Relaxed point defects in Ca6Ge2O (P21/c)

Each is one defect in a periodic cell, named by the atoms that it adds and removes. Nearby atoms may have rearranged, and its site needn't be the most stable one. Unless it was free, the lattice is the bulk crystal's, which may come from another functional.

One interstitial H atom (Ca24Ge8HO4), relaxed in r2SCAN with the lattice free:
37
Lattice="-6.7448 -0.0041 9.6185 0.0228 6.9133 9.6202 -0.0129 6.9117 -9.6191" pbc="T T T"
Ca -0.488 7.023 -7.237
Ca -2.05 5.471 -4.415
Ca -1.433 9.022 -4.423
Ge -0.018 3.772 -2.36
Ge -3.281 7.312 -2.366
Ge -0.119 10.727 -2.35
Ca -1.936 5.562 -0.35
Ca -1.361 2.018 -0.32
Ca -1.339 8.892 -0.312
O -0.001 0.039 0.023
O 0.004 6.951 0.023
Ca -4.864 8.338 0.358
Ge -3.446 6.676 2.392
Ca -0.469 7.065 2.384
Ca -2.855 3.635 2.473
Ca -2.939 10.476 2.521
Ca -5.311 4.87 4.454
Ca -4.721 8.403 4.477
O -3.358 3.504 4.809
O -3.378 10.395 4.856
Ca -2.015 5.496 5.188
Ca -1.425 9.029 5.21
Ca -3.797 3.422 7.144
Ca -3.881 10.263 7.192
Ca -6.267 6.834 7.281
Ge -3.29 7.222 7.273
Ca -1.872 5.56 9.306
H -3.362 3.493 9.642
Ca -5.397 5.007 9.977
Ca -4.8 8.336 10.015
Ca -5.375 11.881 9.985
Ge -6.617 3.171 12.015
Ge -3.455 6.587 12.031
Ge -6.718 10.126 12.025
Ca -5.303 4.877 14.087
Ca -4.686 8.427 14.08
Ca -6.248 6.875 16.901

Ga in place of one Ge atom (Ca36GaGe11O6, atomic moments summing to 0.3 μB), relaxed in r2SCAN:
54
Lattice="6.7788 6.9097 -0.0026 6.7913 0 9.6315 6.7664 -6.9097 -9.6367" pbc="T T T"
Ge 10.096 -0.288 -7.256
Ca 13.075 0.108 -7.281
Ge 6.846 -3.755 -7.232
Ca 10.642 -3.339 -7.185
Ca 8.806 -5.435 -5.185
Ca 8.24 -2.041 -5.178
Ca 8.795 1.481 -5.2
O 10.164 -3.462 -4.84
Ca 12.092 -4.844 -4.457
Ca 11.512 -1.455 -4.455
Ca 12.089 2.053 -4.456
Ca 9.676 -3.523 -2.469
Ca 9.674 3.369 -2.532
Ge 13.514 -3.187 -2.42
Ge 6.668 -3.123 -2.401
Ca 7.266 -0.076 -2.376
Ca 14.015 -0.121 -2.38
Ga 10.251 0.329 -2.379
Ge 17.013 0.296 -2.443
Ca 12.183 -4.939 -0.36
Ca 4.889 -1.383 -0.371
Ca 11.637 -1.412 -0.361
Ca 18.386 -1.382 -0.374
Ca 12.226 1.925 -0.393
Ca 5.417 1.978 -0.351
O 13.546 -6.905 -0.009
O 6.765 -0.001 -0.003
O 13.586 -0.014 -0.009
Ca 8.168 -1.973 0.297
Ca 14.928 -1.972 0.342
Ca 1.924 1.405 0.339
Ca 15.504 1.387 0.324
Ca 8.101 4.969 0.323
Ca 8.688 1.344 0.353
Ca 6.296 0.065 2.348
Ca 13.096 0.098 2.342
Ca 10.654 -3.367 2.443
Ge 3.297 -0.352 2.36
Ge 10.107 -0.267 2.426
Ge 6.886 3.129 2.366
Ge 13.586 3.172 2.361
Ca 10.624 3.505 2.492
Ca 8.241 -2.043 4.415
Ca 8.238 4.848 4.449
Ca 8.787 1.477 4.493
O 10.16 -3.441 4.78
O 10.177 3.444 4.814
Ca 11.54 -1.476 5.139
Ca 12.106 2.044 5.18
Ca 11.545 5.425 5.152
Ge 10.229 0.263 7.239
Ca 9.721 3.369 7.168
Ge 13.49 3.784 7.223
Ca 7.235 -0.075 7.261

Ga in place of one Ge atom (Ca72GaGe23O12, charge -1), relaxed in r2SCAN:
108
Lattice="-6.7913 6.9097 -9.6315 -6.7913 -6.9097 -9.6315 -13.5452 6.9097 9.6394" pbc="T T T"
Ca -14.051 0.092 -16.899
Ca -11.56 1.479 -14.793
O -10.19 3.449 -14.446
Ca -15.049 2.035 -14.056
Ca -10.635 -3.547 -12.089
Ca -17.475 3.325 -12.086
Ca -10.652 3.358 -12.085
Ca -13.117 -0.126 -11.99
Ge -10.122 0.284 -12.044
Ge -20.459 3.77 -12.031
Ge -13.626 3.758 -12.04
Ca -8.167 -4.95 -9.971
Ca -8.722 -1.404 -9.987
Ca -14.947 1.949 -10.009
Ca -8.164 1.961 -9.975
Ca -22.281 5.509 -9.988
Ca -15.506 5.497 -10.005
Ca -8.728 5.507 -9.989
O -13.558 -0.012 -9.621
O -6.793 -0.006 -9.631
O -13.579 6.905 -9.633
O -6.794 6.904 -9.631
Ca -12.201 -1.976 -9.279
Ca -18.41 1.377 -9.261
Ca -11.646 1.396 -9.27
Ca -18.986 4.938 -9.283
Ca -12.207 4.941 -9.287
Ca -14.039 0.099 -7.27
Ca -7.256 0.087 -7.267
Ge -10.237 6.617 -7.259
Ca -20.807 7.008 -7.265
Ca -14.05 6.998 -7.273
Ge -6.724 -3.746 -7.228
Ca -9.705 -3.366 -7.168
Ge -17.019 -0.293 -7.179
Ge -10.238 -0.289 -7.219
Ge -20.286 3.166 -7.216
Ge -13.5 3.172 -7.216
Ge -6.724 3.161 -7.233
Ca -16.486 3.536 -7.176
Ca -9.713 3.547 -7.177
Ge -23.791 6.62 -7.214
Ge -17.031 6.609 -7.219
Ca -12.109 -2.053 -5.168
Ca -5.333 -2.06 -5.165
Ca -18.329 1.487 -5.151
Ca -11.544 1.494 -5.158
Ca -4.767 1.488 -5.16
Ca -5.326 4.846 -5.176
Ca -18.88 4.853 -5.167
Ca -12.088 4.876 -5.157
Ca -18.32 8.394 -5.158
Ca -11.535 8.382 -5.179
O -10.183 -3.453 -4.816
O -16.958 3.45 -4.811
O -10.171 3.445 -4.825
O -16.957 10.356 -4.806
Ca -15.592 -1.49 -4.453
Ca -15.033 2.043 -4.465
Ca -8.255 2.045 -4.458
Ca -22.363 5.418 -4.466
Ca -15.582 5.415 -4.46
Ca -8.802 5.418 -4.465
Ca -21.804 8.961 -4.454
Ca -8.817 -1.497 -4.448
Ca -15.019 8.957 -4.45
Ca -10.647 3.407 -2.455
Ca -13.1 -0.082 -2.354
Ca -6.311 -0.083 -2.36
Ge -16.908 0.287 -2.394
Ge -10.118 0.302 -2.405
Ge -3.32 0.289 -2.419
Ca -17.412 3.359 -2.448
Ge -20.404 3.734 -2.396
Ge -13.649 3.719 -2.401
Ge -6.818 3.693 -2.402
Ca -19.88 6.809 -2.354
Ca -13.07 6.797 -2.357
Ge -16.899 7.189 -2.402
Ga -10.123 7.154 -2.411
Ca -17.413 10.268 -2.446
Ge -20.403 10.641 -2.394
Ca -15.479 5.502 -0.357
Ca -8.71 5.501 -0.353
Ca -14.936 1.964 -0.331
Ca -8.161 1.961 -0.345
Ca -14.922 8.869 -0.343
O -13.562 0.001 0.008
O -13.57 6.904 0.017
Ca -4.863 1.406 0.349
Ca -12.171 4.95 0.336
Ca -18.412 1.395 0.366
Ca -11.63 1.401 0.364
Ca -18.965 4.939 0.352
Ca -18.408 8.304 0.368
Ca -18.969 11.849 0.352
Ge -13.495 3.176 2.411
Ge -6.712 3.162 2.411
Ge -17.01 6.615 2.423
Ca -14.025 6.996 2.368
Ca -16.484 3.542 2.464
Ca -9.694 3.544 2.466
Ca -16.476 10.45 2.458
Ca -12.091 4.855 4.468
O -16.936 10.362 4.818
Ca -15.575 5.415 5.17
Ca -15.012 8.958 5.174
Ca -13.093 6.807 7.279

One interstitial H atom (Ca72Ge24HO12, charge +1), relaxed in r2SCAN:
109
Lattice="-6.7913 6.9097 -9.6315 -6.7913 -6.9097 -9.6315 -13.5452 6.9097 9.6394" pbc="T T T"
O -13.584 0.006 -19.25
Ca -14.052 0.097 -16.888
Ca -11.551 1.502 -14.794
Ca -15.015 2.073 -14.074
Ca -10.656 -3.586 -12.088
Ca -17.447 3.361 -12.089
Ca -10.593 3.404 -12.125
Ca -13.1 -0.096 -12.009
Ge -10.099 0.35 -12.016
Ge -20.422 3.748 -12.032
Ge -13.568 3.728 -12.015
Ca -8.158 -4.934 -9.965
Ca -8.721 -1.397 -9.998
Ca -8.155 1.926 -9.957
Ca -14.948 1.965 -9.989
Ca -22.279 5.508 -9.986
Ca -15.509 5.507 -9.987
Ca -8.674 5.512 -9.944
O -13.566 -0.004 -9.646
H -10.18 3.455 -9.634
O -20.35 6.909 -9.623
O -13.574 6.904 -9.634
Ca -12.201 -1.975 -9.299
Ca -18.416 1.402 -9.271
Ca -11.684 1.398 -9.321
Ca -18.979 4.94 -9.278
Ca -12.204 4.985 -9.309
Ge -10.235 -0.237 -7.252
Ca -14.031 0.081 -7.278
Ca -7.253 0.094 -7.268
Ge -13.463 3.154 -7.275
Ge -6.789 3.184 -7.251
Ge -10.262 6.558 -7.251
Ca -20.821 7.002 -7.262
Ca -14.039 7.01 -7.269
Ge -6.734 -3.734 -7.221
Ca -9.705 -3.322 -7.177
Ge -17.012 -0.289 -7.223
Ge -20.273 3.163 -7.226
Ca -16.467 3.545 -7.173
Ge -23.803 6.616 -7.197
Ge -17.015 6.612 -7.224
Ca -9.767 3.507 -7.141
Ca -12.111 -2.06 -5.165
Ca -5.314 -2.045 -5.182
Ca -18.317 1.488 -5.167
Ca -11.56 1.475 -5.152
Ca -4.77 1.483 -5.169
Ca -12.123 4.847 -5.172
Ca -5.343 4.839 -5.191
Ca -18.889 4.852 -5.172
Ca -18.307 8.391 -5.173
Ca -11.519 8.386 -5.19
O -10.162 -3.447 -4.819
O -10.187 3.444 -4.814
O -3.405 3.447 -4.814
O -16.948 3.455 -4.815
Ca -15.587 -1.486 -4.459
Ca -8.797 -1.483 -4.465
Ca -15.028 2.047 -4.452
Ca -8.254 2.046 -4.452
Ca -21.794 2.061 -4.459
Ca -15.596 5.429 -4.452
Ca -8.808 5.409 -4.473
Ca -21.781 8.973 -4.452
Ca -15.016 8.969 -4.454
Ca -22.384 5.434 -4.436
Ca -17.421 3.359 -2.45
Ca -10.65 3.358 -2.454
Ca -17.436 10.275 -2.453
Ca -13.091 -0.1 -2.351
Ca -6.315 -0.093 -2.365
Ge -3.332 0.238 -2.381
Ge -16.892 0.287 -2.402
Ge -10.107 0.278 -2.416
Ge -20.407 3.74 -2.394
Ge -13.633 3.742 -2.409
Ge -6.836 3.737 -2.413
Ca -19.864 6.81 -2.357
Ca -13.082 6.819 -2.364
Ge -16.889 7.208 -2.401
Ge -10.098 7.204 -2.429
Ge -20.439 10.666 -2.351
Ca -8.149 1.966 -0.35
Ca -15.485 5.513 -0.359
Ca -8.711 5.51 -0.37
Ca -14.923 1.968 -0.342
Ca -14.924 8.88 -0.347
O -20.331 6.916 0.008
O -13.554 6.911 -0.003
Ca -12.19 4.942 0.348
Ca -18.402 1.401 0.377
Ca -11.628 1.398 0.366
Ca -4.847 1.398 0.364
Ca -18.964 4.945 0.357
Ca -18.395 8.313 0.362
Ca -18.955 11.856 0.363
Ge -13.479 3.167 2.415
Ge -6.705 3.17 2.401
Ge -17.004 6.63 2.422
Ca -14.02 7.012 2.357
Ca -16.461 3.553 2.46
Ca -9.691 3.551 2.456
Ca -16.456 10.459 2.464
Ca -12.085 4.863 4.458
O -16.926 3.466 4.82
O -10.165 3.457 4.821
Ca -15.553 5.436 5.159
Ca -13.082 6.831 7.285

One interstitial H atom (Ca72Ge24HO12, charge -1), relaxed in r2SCAN:
109
Lattice="-6.7913 6.9097 -9.6315 -6.7913 -6.9097 -9.6315 -13.5452 6.9097 9.6394" pbc="T T T"
Ca -13.917 0.075 -16.872
Ca -11.531 1.454 -14.731
O -16.946 3.45 -14.447
Ca -15.026 2.035 -14.079
Ca -10.591 -3.637 -12.068
Ca -17.424 3.384 -12.074
Ca -10.639 3.407 -12.069
Ge -20.413 3.718 -12.051
Ca -13.079 -0.111 -11.984
Ge -10.097 0.319 -12.003
Ge -13.627 3.73 -12.027
Ca -8.719 -1.415 -10.001
Ca -8.154 1.949 -9.952
Ca -14.93 1.953 -9.976
Ca -22.294 5.525 -10.042
Ca -15.497 5.507 -9.973
Ca -8.687 5.524 -9.953
Ca -8.036 -4.947 -9.925
O -13.553 -0.012 -9.633
O -27.058 6.893 -9.608
O -13.553 6.906 -9.626
Ca -12.187 -1.985 -9.286
Ca -18.43 1.422 -9.278
Ca -11.624 1.397 -9.279
Ca -12.194 4.937 -9.282
Ca -19.039 4.98 -9.196
Ca -21.22 7.252 -7.403
Ca -7.25 0.046 -7.276
Ca -14.005 0.087 -7.278
Ca -13.995 7.008 -7.271
Ge -6.695 -3.764 -7.211
Ca -9.67 -3.392 -7.183
Ge -16.986 -0.25 -7.238
Ge -10.241 -0.307 -7.216
Ge -20.298 3.097 -7.234
Ge -6.745 3.072 -7.225
Ge -13.489 3.161 -7.229
Ca -16.471 3.554 -7.187
Ca -9.692 3.56 -7.166
Ge -16.952 6.637 -7.233
Ge -10.188 6.644 -7.202
Ge -24.076 6.363 -7.019
Ca -18.943 4.911 -5.28
Ca -12.07 -2.056 -5.201
Ca -5.276 -2.094 -5.208
Ca -4.74 1.41 -5.155
Ca -18.339 1.514 -5.201
Ca -11.541 1.496 -5.162
Ca -12.099 4.862 -5.167
Ca -18.37 8.417 -5.232
Ca -11.53 8.412 -5.161
Ca -5.387 4.716 -5.108
O -16.984 3.478 -4.851
O -3.405 3.347 -4.779
O -10.161 3.454 -4.81
O -23.701 10.348 -4.805
Ca -15.55 -1.49 -4.486
Ca -8.772 -1.509 -4.472
Ca -8.238 2.036 -4.466
Ca -15.035 2.062 -4.483
Ca -22.434 5.42 -4.505
Ca -15.603 5.428 -4.49
Ca -8.822 5.436 -4.452
Ca -15.05 8.954 -4.488
Ca -21.798 8.981 -4.38
Ge -16.854 0.317 -2.467
Ca -10.628 3.332 -2.451
Ca -17.528 3.398 -2.507
Ge -13.572 3.833 -2.53
Ge -16.916 7.205 -2.454
Ca -17.423 10.234 -2.469
Ca -13.046 -0.155 -2.37
Ca -6.318 -0.113 -2.357
Ge -3.333 0.205 -2.402
Ge -10.087 0.269 -2.418
Ge -6.829 3.709 -2.38
Ge -20.484 3.769 -2.442
Ca -19.89 6.792 -2.362
Ca -13.093 6.869 -2.388
Ge -10.107 7.206 -2.385
Ge -20.389 10.655 -2.369
Ca -14.859 2.084 -0.577
Ca -8.689 5.5 -0.355
Ca -15.511 5.551 -0.413
Ca -8.15 1.953 -0.322
Ca -14.927 8.889 -0.332
O -13.589 0.028 -0.036
O -20.334 6.877 0.001
O -13.559 6.918 -0.03
Ca -12.171 4.97 0.294
Ca -18.413 8.267 0.35
Ca -18.136 1.31 0.432
Ca -11.655 1.389 0.405
Ca -4.814 1.382 0.35
Ca -18.96 4.895 0.358
Ca -18.97 11.803 0.398
H -15.993 1.612 1.112
Ca -14.023 6.937 2.338
Ge -6.723 3.175 2.408
Ge -13.406 3.27 2.418
Ca -16.398 3.465 2.372
Ca -9.723 3.579 2.446
Ge -16.998 6.595 2.39
Ca -16.511 10.393 2.484
Ca -12.041 4.912 4.486
O -10.155 3.472 4.806
Ca -15.541 5.393 5.135
Ca -14.997 8.93 5.174
Ca -13.034 6.812 7.317

One interstitial N atom (Ca36Ge12NO6, charge -1), relaxed in r2SCAN:
55
Lattice="6.7788 6.9097 -0.0026 6.7913 0 9.6315 6.7664 -6.9097 -9.6367" pbc="T T T"
Ca 10.573 -3.38 -7.292
Ca 13.126 0.109 -7.306
Ge 6.816 -3.715 -7.222
Ge 10.106 -0.214 -7.199
Ca 8.255 -2.039 -5.161
Ca 8.788 -5.415 -5.146
Ca 8.764 1.502 -5.115
O 10.146 -3.456 -4.811
O 10.16 3.453 -4.821
Ca 12.072 -4.856 -4.504
Ca 11.537 -1.503 -4.537
Ca 12.081 2.035 -4.478
Ca 9.711 -3.542 -2.459
Ca 9.732 3.398 -2.458
Ge 6.698 -3.16 -2.404
Ge 13.488 -3.189 -2.419
Ca 14.001 -0.108 -2.359
Ge 10.224 0.247 -2.411
Ge 17.003 0.236 -2.41
Ca 7.194 -0.054 -2.347
Ca 12.163 -5.005 -0.356
Ca 18.35 -1.526 -0.298
Ca 4.865 -1.395 -0.334
Ca 11.676 -1.443 -0.337
Ca 12.167 1.947 -0.341
Ca 5.286 2.031 -0.308
O 6.778 -0.011 0.007
O 13.558 0.005 -0.018
N 3.389 3.452 -0.004
Ca 8.168 -1.954 0.332
Ca 15.05 -2.036 0.301
Ca 8.659 1.437 0.328
Ca 15.469 1.391 0.327
Ca 1.988 1.52 0.289
Ca 8.171 5.002 0.347
Ca 13.142 0.049 2.337
Ca 6.334 0.104 2.348
Ca 10.602 -3.404 2.45
Ge 10.11 -0.251 2.402
Ge 3.333 -0.242 2.401
Ge 6.85 3.183 2.41
Ge 13.636 3.157 2.396
Ca 10.623 3.536 2.446
Ca 8.253 -2.04 4.47
Ca 8.797 1.498 4.528
Ca 8.264 4.851 4.493
O 10.19 3.45 4.798
Ca 11.57 -1.507 5.105
Ca 11.547 5.409 5.137
Ca 12.081 2.034 5.151
Ge 10.231 0.21 7.189
Ge 13.519 3.708 7.213
Ca 7.209 -0.115 7.298
Ca 9.764 3.375 7.28
O 13.566 6.907 9.628

One interstitial F atom (Ca36FGe12O6, atomic moments summing to 0.3 μB), loosely relaxed in r2SCAN:
55
Lattice="6.7788 6.9097 -0.0026 6.7913 0 9.6315 6.7664 -6.9097 -9.6367" pbc="T T T"
Ge 6.925 -3.795 -7.264
Ca 10.739 -3.364 -7.156
Ge 10.133 -0.306 -7.246
Ca 13.192 0.019 -7.242
Ca 8.267 -2.096 -5.214
Ca 8.798 1.482 -5.185
Ca 8.808 -5.442 -5.102
O 3.394 -3.46 -4.825
O 10.2 -3.441 -4.797
Ca 12.098 -4.83 -4.351
Ca 11.53 -1.464 -4.449
Ca 12.11 2.061 -4.439
Ca 9.651 3.324 -2.477
Ca 9.712 -3.523 -2.41
Ge 6.722 -3.192 -2.359
Ge 13.489 -3.11 -2.354
Ca 7.316 -0.217 -2.382
Ge 10.248 0.287 -2.401
Ge 17.006 0.315 -2.388
Ca 14.007 -0.043 -2.34
Ca 5.588 2.01 -0.617
Ca 4.854 -1.453 -0.403
Ca 18.452 -1.296 -0.393
Ca 12.281 -4.918 -0.275
Ca 11.608 -1.391 -0.326
Ca 12.163 1.95 -0.3
O 0.052 -0.002 0.007
O 6.739 0.009 -0.027
O 13.562 -0.005 0.012
Ca 14.927 -1.921 0.315
Ca 15.508 1.421 0.349
Ca 8.712 1.333 0.424
Ca 8.16 4.914 0.365
Ca 8.098 -1.958 0.492
Ca 2.104 1.289 0.46
F 4.224 1.819 1.038
Ca 5.879 0.334 2.229
Ge 10.178 -0.311 2.43
Ca 13.135 0.056 2.366
Ge 13.598 3.07 2.413
Ge 6.927 3.155 2.428
Ca 10.706 -3.365 2.471
Ca 10.576 3.502 2.489
Ge 3.046 -0.545 2.623
Ca 8.186 -2.034 4.367
Ca 8.755 1.444 4.398
Ca 8.201 4.787 4.549
O 10.153 3.371 4.853
Ca 11.51 5.444 5.121
Ca 11.531 -1.483 5.173
Ca 12.108 2.036 5.157
Ca 9.685 3.351 7.111
Ge 13.496 3.896 7.117
Ge 10.284 0.311 7.235
Ca 7.317 -0.037 7.295

One interstitial F atom (Ca72FGe24O12, charge -1), relaxed in r2SCAN:
109
Lattice="-6.7913 6.9097 -9.6315 -6.7913 -6.9097 -9.6315 -13.5452 6.9097 9.6394" pbc="T T T"
Ca -14.063 0.077 -16.903
Ca -11.46 1.538 -14.921
Ca -12.1 -2.002 -14.814
O -10.2 -3.439 -14.428
Ca -14.992 2.076 -14.136
Ca -10.646 -3.497 -12.066
Ge -10.122 0.266 -12.054
Ca -10.635 3.309 -12.127
Ca -17.383 3.379 -12.118
Ge -13.614 3.742 -12.051
Ge -20.363 3.776 -12.11
Ca -13.123 -0.066 -12.025
Ca -8.157 -4.938 -9.959
Ca -8.713 -1.392 -9.965
Ca -14.93 1.97 -10.004
Ca -8.163 1.976 -9.995
Ca -22.272 5.488 -9.987
Ca -15.485 5.504 -9.978
Ca -8.711 5.507 -9.982
O -6.779 -6.887 -9.616
O -13.586 0 -9.648
O -20.336 6.851 -9.647
Ca -12.234 -1.962 -9.308
Ca -18.403 1.374 -9.295
Ca -11.646 1.398 -9.291
Ca -18.95 4.908 -9.328
Ca -12.184 4.937 -9.311
Ca -14.049 0.087 -7.29
Ca -7.213 0.16 -7.27
Ge -23.783 6.56 -7.251
Ca -20.775 6.835 -7.251
Ca -14.004 7.002 -7.28
Ge -6.772 -3.74 -7.227
Ca -9.734 -3.33 -7.198
Ge -17.033 -0.318 -7.236
Ge -10.218 -0.261 -7.238
Ge -13.483 3.149 -7.238
Ge -20.312 3.218 -7.242
Ge -6.751 3.234 -7.228
Ca -16.468 3.516 -7.184
Ca -9.73 3.53 -7.182
Ge -16.948 6.523 -7.242
Ge -10.26 6.608 -7.241
Ca -12.095 -2.04 -5.18
Ca -5.269 -2.042 -5.246
Ca -18.343 1.448 -5.206
Ca -11.554 1.483 -5.174
Ca -12.105 4.85 -5.19
Ca -11.51 8.408 -5.18
Ca -4.845 1.561 -5.085
Ca -18.872 4.801 -5.145
Ca -18.228 8.282 -5.147
O -10.154 -3.437 -4.845
O -16.953 3.411 -4.82
O -10.199 3.45 -4.805
Ca -15.587 -1.497 -4.493
Ca -8.777 -1.478 -4.504
Ca -15.031 2.031 -4.458
Ca -22.365 5.418 -4.474
Ca -15.58 5.407 -4.496
Ca -8.81 5.406 -4.483
Ca -21.698 8.968 -4.51
Ca -14.998 8.976 -4.478
Ca -8.288 2.054 -4.432
Ca -17.409 3.292 -2.453
Ge -10.035 7.239 -2.459
Ge -16.932 7.263 -2.509
Ca -17.455 10.299 -2.494
Ca -13.093 -0.101 -2.365
Ca -6.31 -0.122 -2.369
Ge -16.87 0.264 -2.402
Ge -10.109 0.27 -2.416
Ge -3.338 0.335 -2.362
Ca -10.698 3.356 -2.424
Ge -20.383 3.704 -2.389
Ge -13.674 3.754 -2.398
Ge -6.844 3.752 -2.423
Ca -19.882 6.763 -2.359
Ca -12.995 6.825 -2.393
Ge -20.43 10.7 -2.378
Ca -15.556 5.625 -0.564
Ca -14.883 8.958 -0.471
Ca -8.138 1.966 -0.361
Ca -8.763 5.517 -0.362
Ca -14.902 1.923 -0.296
O -13.546 7.089 -0.148
O -6.769 -0.002 -0.013
O -20.334 6.918 -0.002
Ca -4.849 1.406 0.342
Ca -18.415 8.34 0.312
Ca -18.953 11.882 0.348
Ca -11.611 1.334 0.415
Ca -18.387 1.446 0.442
Ca -18.958 4.946 0.407
Ca -12.423 4.866 0.483
F -14.55 5.094 1.301
Ca -14.195 7.124 2.26
Ge -6.722 3.178 2.399
Ca -9.758 3.517 2.443
Ca -16.106 3.806 2.413
Ge -17.178 6.756 2.477
Ca -16.521 10.391 2.456
Ge -13.207 2.759 2.586
Ca -12.125 4.804 4.438
O -16.864 3.498 4.775
O -10.135 3.455 4.815
Ca -15.046 8.964 5.194
Ca -15.583 5.461 5.285
Ca -13.054 6.865 7.307

One interstitial F atom (Ca72FGe24O12, charge +1), relaxed in r2SCAN:
109
Lattice="-6.7913 6.9097 -9.6315 -6.7913 -6.9097 -9.6315 -13.5452 6.9097 9.6394" pbc="T T T"
Ca -14.038 0.087 -16.913
Ca -11.573 1.477 -14.785
O -10.2 3.445 -14.448
Ca -15.042 2.048 -14.083
Ca -10.671 -3.546 -12.089
Ca -17.439 3.36 -12.08
Ca -10.66 3.359 -12.083
Ca -13.104 -0.098 -11.982
Ge -10.12 0.281 -12.046
Ge -20.424 3.742 -12.025
Ge -13.643 3.74 -12.04
Ca -8.171 -4.945 -9.991
Ca -8.725 -1.405 -9.986
Ca -14.938 1.97 -9.973
Ca -8.162 1.966 -9.98
Ca -22.279 5.513 -9.991
Ca -15.498 5.512 -9.99
Ca -8.724 5.509 -10.003
O -13.572 0.001 -9.622
Ca -12.201 -1.967 -9.277
Ca -18.415 1.402 -9.255
Ca -11.641 1.4 -9.266
Ca -18.978 4.946 -9.276
Ca -12.201 4.943 -9.283
Ge -6.684 -3.745 -7.281
Ca -14.045 0.094 -7.262
Ca -7.255 0.094 -7.271
Ge -23.796 6.679 -7.252
Ca -20.811 7.003 -7.26
Ca -14.036 7.01 -7.274
Ca -9.69 -3.364 -7.171
Ge -17.028 -0.294 -7.195
Ge -10.233 -0.296 -7.224
Ge -20.29 3.177 -7.212
Ge -13.496 3.173 -7.216
Ge -6.716 3.171 -7.232
Ca -16.481 3.552 -7.172
Ca -9.701 3.553 -7.176
Ge -17.021 6.631 -7.211
Ge -10.228 6.625 -7.223
Ca -12.11 -2.055 -5.169
Ca -5.344 -2.061 -5.171
Ca -11.53 1.483 -5.174
Ca -4.742 1.48 -5.188
Ca -18.873 4.862 -5.166
Ca -12.096 4.864 -5.173
Ca -5.334 4.851 -5.166
Ca -18.328 8.391 -5.162
Ca -11.539 8.396 -5.165
Ca -18.317 1.502 -5.146
O -10.17 -3.455 -4.813
O -23.721 3.467 -4.812
O -16.938 3.467 -4.808
O -10.176 3.457 -4.812
O -16.963 10.355 -4.806
Ca -15.004 2.064 -4.454
Ca -8.237 2.057 -4.457
Ca -22.356 5.43 -4.456
Ca -15.567 5.433 -4.472
Ca -8.808 5.425 -4.46
Ca -15.014 8.97 -4.459
Ca -15.605 -1.478 -4.437
Ca -8.818 -1.481 -4.45
Ca -21.782 2.075 -4.434
Ca -21.811 8.959 -4.448
Ca -17.347 3.402 -2.474
Ca -10.656 3.366 -2.453
Ca -13.093 -0.092 -2.354
Ca -6.304 -0.092 -2.362
Ge -16.868 0.345 -2.378
Ge -10.114 0.298 -2.401
Ge -3.322 0.296 -2.43
Ge -20.326 3.725 -2.376
Ge -6.854 3.748 -2.401
Ca -19.874 6.819 -2.357
Ge -16.889 7.141 -2.365
Ge -10.117 7.199 -2.403
Ca -17.42 10.233 -2.449
Ge -20.391 10.643 -2.404
Ge -13.662 3.746 -2.344
Ca -13.101 6.823 -2.343
Ca -8.71 5.509 -0.355
Ca -14.934 1.929 -0.308
Ca -8.147 1.97 -0.347
Ca -15.443 5.5 -0.297
Ca -14.927 8.881 -0.325
O -13.557 0.01 0.009
O -6.775 0.002 -0.002
F -16.942 3.462 -0.004
O -20.336 6.902 0.005
O -13.561 6.912 0.023
Ca -18.454 1.407 0.311
Ca -18.96 4.983 0.321
Ca -18.965 11.849 0.338
Ca -11.623 1.408 0.36
Ca -4.846 1.403 0.362
Ca -12.177 4.947 0.366
Ca -18.405 8.309 0.373
Ge -13.567 3.187 2.389
Ge -6.704 3.164 2.408
Ge -17.023 6.568 2.393
Ca -14.023 7.008 2.385
Ca -16.545 3.509 2.494
Ca -9.678 3.548 2.464
Ca -16.471 10.498 2.463
Ca -12.111 4.837 4.45
Ca -15.575 5.411 5.163
Ca -13.077 6.812 7.261
O -13.541 6.908 9.622

One interstitial Cu atom (Ca36CuGe12O6, charge -1, atomic moments summing to 0.7 μB), relaxed in r2SCAN:
55
Lattice="6.7788 6.9097 -0.0026 6.7913 0 9.6315 6.7664 -6.9097 -9.6367" pbc="T T T"
Ge 6.813 -3.533 -7.267
Ca 13.142 0.44 -7.329
Ca 10.277 -3.509 -7.204
Cu 12.645 -2.256 -7.205
Ge 10.136 -0.324 -7.236
Ca 8.817 1.466 -5.169
Ca 8.206 -2.03 -5.104
Ca 8.793 -5.453 -5.036
O 10.082 -3.471 -4.815
Ca 12.176 -4.745 -4.67
Ca 11.522 -1.435 -4.592
Ca 12.076 2.116 -4.418
Ca 9.761 -3.526 -2.499
Ge 13.509 -3.114 -2.48
Ge 6.725 -3.116 -2.41
Ca 13.987 -0.076 -2.398
Ca 7.176 -0.024 -2.37
Ge 10.214 0.286 -2.442
Ge 16.991 0.292 -2.41
Ca 9.669 3.401 -2.432
Ca 12.216 -4.864 -0.473
Ca 11.634 -1.374 -0.361
Ca 4.813 -1.343 -0.37
Ca 12.224 2.003 -0.352
Ca 18.415 -1.311 -0.278
Ca 5.497 2.048 -0.18
O 13.579 -6.737 -0.122
O 6.792 -0.056 -0.041
O 13.564 0.021 -0.047
Ca 1.989 1.38 0.14
Ca 8.148 -2.003 0.234
Ca 14.945 -1.929 0.236
Ca 8.786 1.308 0.292
Ca 15.531 1.382 0.308
Ca 8.034 4.961 0.413
Ca 6.423 -0.1 2.341
Ca 13.127 0.037 2.329
Ca 10.611 -3.338 2.428
Ge 10.14 -0.329 2.389
Ge 3.354 -0.165 2.39
Ge 7.181 2.724 2.385
Ge 13.649 3.14 2.356
Ca 10.592 3.541 2.432
Ca 8.134 4.831 4.367
Ca 8.236 -2.105 4.479
Ca 8.882 1.434 4.506
O 10.216 3.487 4.788
O 16.943 3.457 4.816
Ca 11.544 -1.471 5.1
Ca 12.147 2.117 5.133
Ca 11.49 5.49 5.114
Ca 9.794 3.429 7.136
Ca 7.211 -0.1 7.21
Ge 10.261 0.301 7.152
Ge 13.484 3.766 7.242
